Relaxed structures: Im-3m W(110) on Pnma Ir2Si(010)

6 cells of W(110) on 1 of Ir2Si(010), with [1-1-1] along [100]; the film is strained by −1.2% and −3.8% in the plane and +2.0% along its normal. The learned potential PET-MAD placed the film on the substrate, for up to three pairs of terminations. DFT then relaxed up to 6 Å on each side of the interface, with the rest of the substrate held and the rest of the film rigid, and the same atoms of each slab alone.

The interface (Ir24Si12W36), relaxed in r2SCAN+rVV10:
72
Lattice="5.2647 0 0 0 7.6457 0 0 0 38.4" pbc="T T F"
Si 3.662 4.52 7.481
Si 1.029 6.944 7.478
Ir 0.088 1.531 7.591
Ir 2.719 2.288 7.59
Ir 0.838 4.392 7.567
Ir 3.469 7.077 7.567
Ir 1.758 0.502 9.534
Si 4.168 0.748 9.479
Si 1.532 3.071 9.479
Ir 4.388 3.322 9.538
Ir 2.515 5.404 9.513
Ir 5.148 6.066 9.515
Ir 0.116 1.551 11.468
Ir 2.747 2.275 11.469
Ir 0.857 4.373 11.496
Si 3.695 4.596 11.498
Si 1.063 6.875 11.499
Ir 3.487 7.098 11.496
Ir 1.784 0.579 13.473
Si 4.17 0.78 13.477
Si 1.541 3.04 13.482
Ir 4.411 3.251 13.459
Ir 2.501 5.349 13.491
Ir 5.135 6.113 13.489
Ir 0.081 1.526 15.454
Ir 2.747 2.305 15.475
Ir 0.838 4.368 15.465
Si 3.739 4.607 15.471
Si 1.096 6.855 15.455
Ir 3.481 7.06 15.483
Ir 1.697 0.627 17.434
Si 4.115 0.74 17.482
Si 1.588 3.063 17.488
Ir 4.421 3.234 17.496
Ir 2.497 5.339 17.517
Ir 5.198 6.11 17.504
W 0.891 4.374 19.648
W 0.087 1.809 19.651
W 2.725 1.839 19.672
W 3.531 4.379 19.703
W 1.741 6.916 19.683
W 4.346 6.94 19.758
W 1.793 3.103 21.944
W 0.904 0.559 21.976
W 3.531 0.567 21.97
W 4.43 3.104 21.971
W 0.018 5.648 21.951
W 2.645 5.65 21.979
W 0.031 1.831 24.241
W 3.543 4.378 24.236
W 1.782 6.926 24.235
W 2.663 1.831 24.252
W 0.909 4.378 24.251
W 4.416 6.927 24.254
W 0.908 0.556 26.523
W 3.54 0.556 26.523
W 1.785 3.105 26.523
W 4.417 3.105 26.523
W 0.03 5.653 26.523
W 2.662 5.653 26.523
W 0.032 1.829 28.791
W 2.664 1.829 28.791
W 0.909 4.378 28.791
W 3.542 4.378 28.791
W 1.787 6.926 28.791
W 4.419 6.926 28.791
W 0.91 0.552 30.992
W 3.543 0.552 30.992
W 1.788 3.101 30.992
W 4.42 3.101 30.992
W 0.033 5.649 30.992
W 2.665 5.649 30.992

The strained slab of Im-3m W(110) alone (W36), relaxed in r2SCAN+rVV10:
36
Lattice="5.2647 0 0 0 7.6457 0 0 0 25.6" pbc="T T F"
W 2.618 1.828 7.149
W 5.25 1.827 7.149
W 0.863 4.376 7.149
W 3.495 4.376 7.149
W 1.74 6.925 7.149
W 4.373 6.925 7.149
W 0.862 0.554 9.372
W 3.495 0.554 9.372
W 1.74 3.103 9.372
W 4.372 3.103 9.372
W 2.617 5.651 9.372
W 5.25 5.651 9.372
W 2.617 1.829 11.662
W 5.249 1.829 11.662
W 0.862 4.378 11.662
W 3.494 4.378 11.662
W 1.739 6.926 11.662
W 4.372 6.926 11.662
W 0.862 0.555 13.941
W 3.494 0.555 13.941
W 1.739 3.104 13.941
W 4.371 3.104 13.941
W 2.616 5.652 13.941
W 5.249 5.652 13.941
W 2.618 1.828 16.209
W 5.251 1.828 16.209
W 0.864 4.376 16.209
W 3.496 4.376 16.209
W 1.741 6.925 16.209
W 4.373 6.925 16.209
W 0.865 0.551 18.409
W 3.497 0.551 18.409
W 1.742 3.1 18.409
W 4.374 3.1 18.409
W 2.619 5.648 18.409
W 5.252 5.648 18.409
